Relaxed structures from a DFT study of interstitial Cu at the As core of the Lomer edge dislocation in GaAs (F-43m)

They can include metastable forms and reference structures, such as a clean host or a free molecule. Learned potentials proposed many of the starting structures, and made any amorphous part.

The defect in the dipole's cell (As280CuGa280, charge +1), relaxed in r2SCAN:
561
Lattice="19.9079 -20.1493 -2.0116 19.9108 20.1493 1.9971 0 0 16.0337" pbc="T T T"
Ga 19.946 -17.993 -0.003
As 22.041 -16.562 -0.008
As 18.066 -16.509 -0.007
Ga 24.423 -12.282 -0.009
Ga 20.433 -12.247 -0.008
Ga 16.539 -12.14 -0.006
Ga 12.626 -11.98 -0.005
As 26.503 -10.885 -0.01
As 18.525 -10.754 -0.007
As 22.446 -10.812 -0.009
As 10.609 -10.676 -0.004
As 14.631 -10.679 -0.006
Ga 8.633 -6.68 -0.001
Ga 12.594 -6.677 -0.005
Ga 16.492 -6.566 -0.006
Ga 20.36 -6.477 -0.008
Ga 24.368 -6.47 -0.01
Ga 28.456 -6.382 -0.011
Ga 32.566 -6.384 -0.011
As 10.611 -5.364 -0.003
As 6.727 -5.227 0
As 14.498 -5.226 -0.005
As 18.348 -5.039 -0.007
As 22.31 -5.029 -0.009
As 26.348 -4.977 -0.01
As 34.681 -4.979 -0.009
As 30.514 -4.857 -0.011
Ga 9.4 -1.239 -0.003
Ga 11.833 -1.242 -0.003
Ga 5.569 -0.816 0.008
Ga 15.674 -0.826 -0.006
Ga 19.685 -0.747 -0.007
Ga 23.72 -0.702 -0.009
Ga 37.314 -0.701 -0.009
Ga 27.813 -0.623 -0.01
Ga 33.224 -0.621 -0.011
Ga 1.55 -0.686 0.066
As 19.552 -19.403 1.997
Ga 18.285 -15.091 1.997
Ga 22.252 -15.136 1.996
As 20.322 -13.671 1.996
As 24.341 -13.736 1.995
As 16.47 -13.517 1.998
Ga 18.524 -9.361 1.997
Ga 22.446 -9.366 1.995
Ga 26.49 -9.395 1.994
Ga 30.514 -9.405 1.993
Ga 10.613 -9.335 2
Ga 14.621 -9.334 1.998
As 8.603 -8.021 2.002
As 12.619 -8.018 1.999
As 16.572 -7.934 1.998
As 20.463 -7.9 1.996
As 24.456 -7.93 1.994
As 28.503 -7.878 1.994
Ga 10.613 -4.032 2.001
Ga 6.848 -3.865 2.004
Ga 14.383 -3.866 1.999
Ga 18.155 -3.628 1.997
Ga 22.123 -3.599 1.995
Ga 26.212 -3.522 1.994
Ga 34.817 -3.521 1.994
Ga 30.513 -3.363 1.993
As 8.79 -2.512 2.001
As 12.436 -2.516 2.001
As 5.125 -2.213 2.005
As 16.106 -2.216 1.998
As 20.042 -2.151 1.997
As 24.051 -2.121 1.995
As 36.983 -2.119 1.993
As 28.215 -2.026 1.994
As 32.819 -2.024 1.992
Ga 8.187 1.914 2.004
Ga 13.046 1.906 1.999
Ga 4.057 2.111 2.011
Ga 17.173 2.094 1.997
Ga 21.185 2.14 1.996
Ga 25.124 2.2 1.996
Ga 35.919 2.207 1.99
Ga 28.789 2.679 1.994
Ga 32.256 2.681 1.993
As 10.611 3.106 2.001
As 6.241 3.471 2.003
As 14.986 3.464 1.999
As 19.091 3.58 1.998
As 23.062 3.631 1.997
As 26.765 3.927 1.994
As 34.278 3.932 1.991
As 30.522 4.276 1.993
Ga 8.591 7.718 2.002
Ga 12.62 7.71 2.002
Ga 16.701 7.857 1.999
Ga 20.697 7.891 1.998
Ga 24.594 7.999 1.996
Ga 28.507 8.167 1.993
As 10.607 9.24 2.001
As 14.618 9.255 2.005
As 18.681 9.329 2.001
As 22.605 9.386 1.999
As 26.497 9.466 1.995
Ga 24.647 13.584 2.001
Ga 16.746 13.675 2.005
Ga 20.776 13.665 2.005
As 18.821 15.105 2.011
As 22.784 15.108 2.005
Ga 19.946 -17.993 3.997
As 22.04 -16.562 3.999
As 18.066 -16.509 4
Ga 24.424 -12.281 3.999
Ga 20.433 -12.247 4
Ga 16.539 -12.14 4.002
Ga 12.627 -11.98 4.003
As 26.504 -10.884 3.998
As 18.525 -10.754 4.002
As 22.446 -10.812 3.999
As 10.61 -10.677 4.004
As 14.632 -10.679 4.003
Ga 8.632 -6.679 4.005
Ga 12.594 -6.677 4.003
Ga 16.492 -6.566 4.002
Ga 20.361 -6.477 4
Ga 24.369 -6.47 3.998
Ga 28.458 -6.381 3.997
Ga 32.57 -6.381 3.996
As 10.611 -5.364 4.004
As 6.726 -5.228 4.005
As 14.498 -5.226 4.003
As 18.349 -5.039 4.001
As 22.311 -5.029 4
As 26.348 -4.977 3.998
As 34.685 -4.979 3.996
As 30.516 -4.857 3.997
Ga 9.398 -1.238 4.004
Ga 11.832 -1.241 4.005
Ga 5.559 -0.816 4.007
Ga 15.674 -0.826 4.002
Ga 1.545 -0.73 4.008
Ga 19.685 -0.747 4.001
Ga 23.721 -0.702 3.999
Ga 37.318 -0.694 3.995
Ga 27.813 -0.623 3.998
Ga 33.225 -0.621 3.996
As 7.752 0.531 4.006
As 13.478 0.527 4.003
As 3.681 0.698 4.008
As 17.549 0.692 4.001
As 21.579 0.741 4
As 25.617 0.812 4
As 35.424 0.818 3.994
As 29.278 1.34 3.998
As 31.766 1.344 3.997
Ga 10.608 4.631 4.005
Ga 6.399 4.915 4.006
Ga 14.823 4.905 4.003
Ga 18.877 5.002 4.002
Ga 22.846 5.047 4.001
Ga 26.676 5.3 3.999
Ga 34.368 5.305 3.996
Ga 30.521 5.576 3.997
As 8.576 6.214 4.005
As 12.643 6.208 4.005
As 16.788 6.407 4.003
As 20.807 6.47 4.002
As 24.66 6.624 4
As 28.511 6.833 3.998
As 32.531 6.835 3.996
Ga 14.63 10.75 4.005
Ga 18.681 10.777 4.003
Ga 22.61 10.782 4.001
Ga 26.513 10.811 4
As 16.67 12.214 4.006
As 20.668 12.243 4.005
As 24.56 12.211 4.001
As 12.621 12.271 4.005
Ga 22.991 16.526 4.007
Ga 19.002 16.556 4.007
As 21.095 17.995 4.009
As 19.541 -19.395 6.008
Ga 18.286 -15.091 6.005
Ga 22.253 -15.136 6.002
As 20.323 -13.671 6.004
As 24.341 -13.736 6.003
As 16.47 -13.518 6.007
Ga 18.524 -9.361 6.006
Ga 22.447 -9.366 6.003
Ga 26.49 -9.395 6.002
Ga 30.514 -9.405 6.001
Ga 10.613 -9.335 6.008
Ga 14.621 -9.334 6.007
As 8.602 -8.021 6.009
As 12.618 -8.018 6.007
As 16.572 -7.934 6.007
As 20.463 -7.9 6.005
As 24.456 -7.93 6.003
As 28.503 -7.878 6.001
Ga 10.613 -4.032 6.008
Ga 6.847 -3.865 6.007
Ga 14.383 -3.866 6.008
Ga 18.155 -3.628 6.005
Ga 22.123 -3.599 6.004
Ga 26.212 -3.522 6.002
Ga 34.817 -3.521 5.998
Ga 30.513 -3.363 6.001
As 8.79 -2.512 6.008
As 12.436 -2.516 6.008
As 5.125 -2.213 6.009
As 16.106 -2.216 6.006
As 20.042 -2.151 6.005
As 24.051 -2.12 6.004
As 36.984 -2.119 5.996
As 28.216 -2.026 6.002
As 32.819 -2.024 6
Ga 8.186 1.914 6.008
Ga 13.046 1.905 6.007
Ga 4.057 2.111 6.005
Ga 17.173 2.093 6.005
Ga 21.185 2.14 6.004
Ga 25.124 2.201 6.004
Ga 35.918 2.207 5.998
Ga 28.789 2.679 6.002
Ga 32.256 2.681 6.001
As 10.61 3.105 6.008
As 6.241 3.471 6.009
As 14.986 3.464 6.007
As 19.091 3.579 6.006
As 23.062 3.631 6.005
As 26.765 3.927 6.003
As 34.278 3.933 6.001
As 30.522 4.276 6.001
Ga 8.592 7.719 6.009
Ga 12.623 7.714 6.008
Ga 16.702 7.861 6.007
Ga 20.697 7.893 6.005
Ga 24.594 8.001 6.004
Ga 28.507 8.167 6.002
As 10.609 9.241 6.008
As 14.622 9.261 6.008
As 18.683 9.332 6.007
As 22.606 9.389 6.004
As 26.498 9.466 6.003
Ga 24.645 13.581 6.003
Ga 16.755 13.678 6.007
Ga 20.773 13.672 6.005
As 18.82 15.118 6.006
As 22.786 15.109 6.005
Ga 19.948 -17.991 8.011
As 22.041 -16.56 8.008
As 18.067 -16.508 8.009
Ga 24.424 -12.282 8.007
Ga 20.433 -12.247 8.009
Ga 16.539 -12.14 8.011
Ga 12.626 -11.98 8.012
As 26.503 -10.885 8.006
As 18.525 -10.754 8.01
As 22.446 -10.812 8.007
As 10.609 -10.676 8.013
As 14.631 -10.678 8.011
Ga 8.633 -6.68 8.012
Ga 12.594 -6.677 8.011
Ga 16.492 -6.566 8.011
Ga 20.36 -6.477 8.009
Ga 24.368 -6.47 8.007
Ga 28.456 -6.382 8.006
Ga 32.565 -6.384 8.004
As 10.611 -5.364 8.012
As 6.727 -5.226 8.011
As 14.498 -5.226 8.011
As 18.349 -5.039 8.009
As 22.31 -5.029 8.008
As 26.348 -4.977 8.006
As 34.681 -4.979 8.001
As 30.514 -4.857 8.005
Ga 9.399 -1.239 8.011
Ga 11.833 -1.242 8.013
Ga 5.568 -0.816 8.006
Ga 15.674 -0.826 8.01
Ga 1.55 -0.687 7.951
Ga 19.685 -0.747 8.009
Ga 23.72 -0.702 8.008
Ga 37.314 -0.701 7.997
Ga 27.813 -0.623 8.006
Ga 33.224 -0.621 8.003
As 7.755 0.533 8.013
As 13.478 0.527 8.011
As 3.693 0.705 8.013
As 17.549 0.692 8.009
As 21.579 0.741 8.009
As 25.617 0.812 8.008
As 35.425 0.818 8.003
As 29.278 1.34 8.006
As 31.765 1.344 8.005
Ga 10.608 4.631 8.011
Ga 6.399 4.916 8.012
Ga 14.823 4.905 8.011
Ga 18.877 5.002 8.009
Ga 22.846 5.047 8.009
Ga 26.676 5.3 8.007
Ga 34.368 5.306 8.005
Ga 30.521 5.576 8.006
As 8.576 6.215 8.012
As 12.643 6.208 8.011
As 16.788 6.407 8.01
As 20.807 6.47 8.009
As 24.66 6.624 8.007
As 28.51 6.834 8.007
As 32.53 6.836 8.005
Ga 14.629 10.75 8.01
Ga 18.681 10.777 8.01
Ga 22.61 10.782 8.007
Ga 26.513 10.811 8.007
As 16.67 12.214 8.009
As 20.668 12.243 8.005
As 24.56 12.212 8.006
As 12.621 12.271 8.011
Ga 22.991 16.526 8.004
Ga 19.003 16.556 8.006
As 21.095 17.995 8.001
As 19.548 -19.399 10.013
Ga 18.286 -15.091 10.014
Ga 22.253 -15.135 10.013
As 20.322 -13.671 10.013
As 24.341 -13.735 10.011
As 16.47 -13.517 10.015
Ga 18.523 -9.361 10.014
Ga 22.445 -9.367 10.012
Ga 26.488 -9.396 10.01
Ga 30.509 -9.408 10.009
Ga 10.611 -9.334 10.017
Ga 14.62 -9.333 10.015
As 8.6 -8.019 10.018
As 12.617 -8.017 10.016
As 16.571 -7.934 10.015
As 20.463 -7.9 10.013
As 24.455 -7.93 10.011
As 28.5 -7.878 10.01
Ga 10.614 -4.032 10.016
Ga 6.85 -3.866 10.011
Ga 14.384 -3.867 10.016
Ga 18.155 -3.628 10.013
Ga 22.122 -3.599 10.012
Ga 26.21 -3.523 10.01
Ga 34.81 -3.524 10.001
Ga 30.509 -3.365 10.008
As 8.792 -2.512 10.017
As 12.437 -2.516 10.017
As 5.142 -2.199 10.018
As 16.106 -2.216 10.014
As 20.042 -2.151 10.013
As 24.051 -2.12 10.012
As 36.976 -2.114 10.01
As 28.214 -2.026 10.01
As 32.817 -2.023 10.008
Ga 8.188 1.916 10.016
Ga 13.047 1.905 10.015
Ga 4.06 2.118 10.017
Ga 17.173 2.094 10.013
Ga 21.185 2.141 10.013
Ga 25.124 2.2 10.012
Ga 35.92 2.208 10.006
Ga 28.789 2.679 10.011
Ga 32.257 2.681 10.009
As 10.611 3.107 10.016
As 6.243 3.473 10.017
As 14.986 3.464 10.015
As 19.091 3.58 10.014
As 23.062 3.631 10.013
As 26.765 3.927 10.011
As 34.278 3.933 10.009
As 30.522 4.275 10.01
Ga 8.59 7.718 10.017
Ga 12.62 7.71 10.014
Ga 16.701 7.858 10.014
Ga 20.697 7.891 10.013
Ga 24.593 7.999 10.011
Ga 28.507 8.168 10.011
As 10.607 9.24 10.016
As 14.618 9.255 10.01
As 18.681 9.33 10.013
As 22.605 9.387 10.009
As 26.497 9.466 10.011
Ga 24.646 13.584 10.005
Ga 16.746 13.675 10.009
Ga 20.776 13.665 10.006
As 18.82 15.106 10.001
As 22.784 15.108 10.005
Ga 19.949 -17.991 12.016
As 22.041 -16.56 12.017
As 18.068 -16.509 12.017
Ga 24.423 -12.282 12.016
Ga 20.433 -12.247 12.017
Ga 16.539 -12.14 12.019
Ga 12.626 -11.98 12.02
As 26.502 -10.885 12.015
As 18.525 -10.754 12.019
As 22.446 -10.812 12.016
As 10.609 -10.676 12.021
As 14.631 -10.679 12.019
Ga 8.627 -6.679 12.022
Ga 12.591 -6.676 12.02
Ga 16.49 -6.566 12.019
Ga 20.359 -6.477 12.017
Ga 24.366 -6.471 12.015
Ga 28.45 -6.383 12.014
Ga 32.546 -6.389 12.013
As 10.607 -5.363 12.021
As 6.719 -5.219 12.022
As 14.496 -5.226 12.02
As 18.347 -5.039 12.018
As 22.309 -5.029 12.017
As 26.345 -4.977 12.015
As 34.654 -4.972 12.013
As 30.505 -4.857 12.014
Ga 9.402 -1.24 12.021
Ga 11.835 -1.242 12.021
Ga 5.579 -0.809 12.024
Ga 15.675 -0.826 12.019
Ga 1.571 -0.682 12.025
Ga 19.685 -0.747 12.018
Ga 23.72 -0.702 12.016
Ga 37.32 -0.694 12.011
Ga 27.813 -0.623 12.015
Ga 33.225 -0.621 12.013
As 7.762 0.536 12.023
As 13.478 0.527 12.019
As 3.707 0.713 12.025
As 17.549 0.692 12.018
As 21.579 0.741 12.017
As 25.617 0.812 12.017
As 35.426 0.818 12.011
As 29.279 1.34 12.014
As 31.767 1.344 12.013
Ga 10.607 4.631 12.021
Ga 6.398 4.915 12.023
Ga 14.822 4.905 12.019
Ga 18.877 5.001 12.018
Ga 22.846 5.046 12.017
Ga 26.676 5.3 12.015
Ga 34.368 5.306 12.013
Ga 30.522 5.575 12.014
As 8.575 6.214 12.021
As 12.642 6.208 12.02
As 16.787 6.407 12.019
As 20.807 6.469 12.017
As 24.66 6.624 12.015
As 28.51 6.833 12.015
As 32.53 6.836 12.013
Ga 14.616 10.736 12.015
Ga 18.679 10.766 12.02
Ga 22.608 10.772 12.015
Ga 26.513 10.81 12.016
As 16.66 12.196 12.002
As 20.667 12.235 12.003
As 24.553 12.209 12.007
As 12.615 12.268 12.019
Ga 18.959 16.53 11.994
Ga 23.015 16.544 11.984
As 21.1 18.029 12
As 19.541 -19.395 14.02
Ga 18.286 -15.092 14.022
Ga 22.253 -15.136 14.023
As 20.322 -13.671 14.022
As 24.341 -13.736 14.02
As 16.47 -13.518 14.023
Ga 18.523 -9.361 14.023
Ga 22.445 -9.367 14.02
Ga 26.488 -9.396 14.019
Ga 30.509 -9.408 14.019
Ga 10.611 -9.334 14.025
Ga 14.62 -9.333 14.023
As 8.6 -8.019 14.027
As 12.617 -8.017 14.024
As 16.571 -7.934 14.023
As 20.463 -7.9 14.021
As 24.455 -7.93 14.02
As 28.5 -7.878 14.019
Ga 10.614 -4.032 14.026
Ga 6.852 -3.867 14.033
Ga 14.384 -3.867 14.025
Ga 18.155 -3.628 14.022
Ga 22.122 -3.599 14.021
Ga 26.21 -3.523 14.019
Ga 34.81 -3.524 14.024
Ga 30.509 -3.365 14.019
As 8.792 -2.512 14.025
As 12.437 -2.516 14.026
As 5.144 -2.199 14.029
As 16.106 -2.216 14.023
As 20.042 -2.151 14.022
As 24.051 -2.12 14.021
As 36.977 -2.115 14.011
As 28.214 -2.026 14.019
As 32.817 -2.023 14.018
Ga 8.188 1.916 14.03
Ga 13.046 1.905 14.024
Ga 4.06 2.118 14.032
Ga 17.173 2.093 14.022
Ga 21.185 2.14 14.021
Ga 25.124 2.2 14.021
Ga 35.92 2.208 14.016
Ga 28.789 2.678 14.019
Ga 32.257 2.681 14.018
As 10.611 3.106 14.026
As 6.243 3.473 14.029
As 14.986 3.464 14.024
As 19.091 3.58 14.022
As 23.062 3.631 14.022
As 26.765 3.927 14.019
As 34.278 3.933 14.017
As 30.522 4.275 14.018
Ga 8.59 7.718 14.026
Ga 12.619 7.71 14.025
Ga 16.698 7.856 14.023
Ga 20.697 7.888 14.022
Ga 24.594 7.998 14.02
Ga 28.507 8.167 14.019
As 10.607 9.239 14.025
As 14.617 9.256 14.024
As 18.681 9.326 14.023
As 22.604 9.386 14.021
As 26.497 9.466 14.02
Ga 24.67 13.547 14.021
Ga 16.638 13.604 14.024
Ga 20.758 13.622 14.021
As 18.754 15.047 14.022
As 22.798 15.122 14.023
Cu 20.702 16.579 14.027
As 7.756 0.533 16.033
As 13.478 0.527 16.028
As 3.694 0.705 16.036
As 17.549 0.692 16.026
As 21.579 0.741 16.026
As 25.617 0.812 16.025
As 35.425 0.817 16.018
As 29.278 1.34 16.023
As 31.766 1.344 16.022
Ga 10.608 4.631 16.031
Ga 6.399 4.916 16.033
Ga 14.822 4.905 16.028
Ga 18.877 5.001 16.027
Ga 22.846 5.046 16.026
Ga 26.676 5.3 16.024
Ga 34.368 5.306 16.021
Ga 30.522 5.575 16.022
As 8.576 6.215 16.031
As 12.642 6.208 16.03
As 16.787 6.406 16.028
As 20.807 6.469 16.027
As 24.66 6.624 16.025
As 28.51 6.833 16.023
As 32.53 6.835 16.021
Ga 14.615 10.735 16.034
Ga 18.679 10.766 16.027
Ga 22.607 10.772 16.027
Ga 26.514 10.809 16.024
As 16.659 12.195 16.046
As 20.667 12.236 16.04
As 24.553 12.208 16.034
As 12.615 12.268 16.031
As 21.101 18.031 16.045
Ga 18.96 16.528 16.052
Ga 23.016 16.545 16.061
